Relaxed crystal structures

Eu3Cr2O7 (I4/mmm), relaxed in r2SCAN:
{"group": "I4/mmm", "cell": {"a": 3.812, "c": 19.8}, "sites": [["Eu", "2b", 0, 0, 0.5], ["Eu", "4e", 0, 0, 0.3177], ["Cr", "4e", 0, 0, 0.0985], ["O", "2a", 0, 0, 0], ["O", "8g", 0, 0.5, 0.0985], ["O", "4e", 0, 0, 0.2002]]}

Eu2CrO4 (I4/mmm), relaxed in r2SCAN:
{"group": "I4/mmm", "cell": {"a": 3.812, "c": 12.191}, "sites": [["Eu", "4e", 0, 0, 0.3584], ["Cr", "2a", 0, 0, 0], ["O", "4c", 0, 0.5, 0], ["O", "4e", 0, 0, 0.1671]]}

Eu3Ga2O7 (I4/mmm), relaxed in r2SCAN:
{"group": "I4/mmm", "cell": {"a": 3.823, "c": 19.863}, "sites": [["Eu", "2b", 0, 0, 0.5], ["Eu", "4e", 0, 0, 0.3184], ["Ga", "4e", 0, 0, 0.0983], ["O", "2a", 0, 0, 0], ["O", "8g", 0, 0.5, 0.1], ["O", "4e", 0, 0, 0.2022]]}

Eu2GaO4 (I4/mmm), relaxed in r2SCAN:
{"group": "I4/mmm", "cell": {"a": 3.808, "c": 12.294}, "sites": [["Eu", "4e", 0, 0, 0.3579], ["Ga", "2a", 0, 0, 0], ["O", "4c", 0, 0.5, 0], ["O", "4e", 0, 0, 0.1685]]}
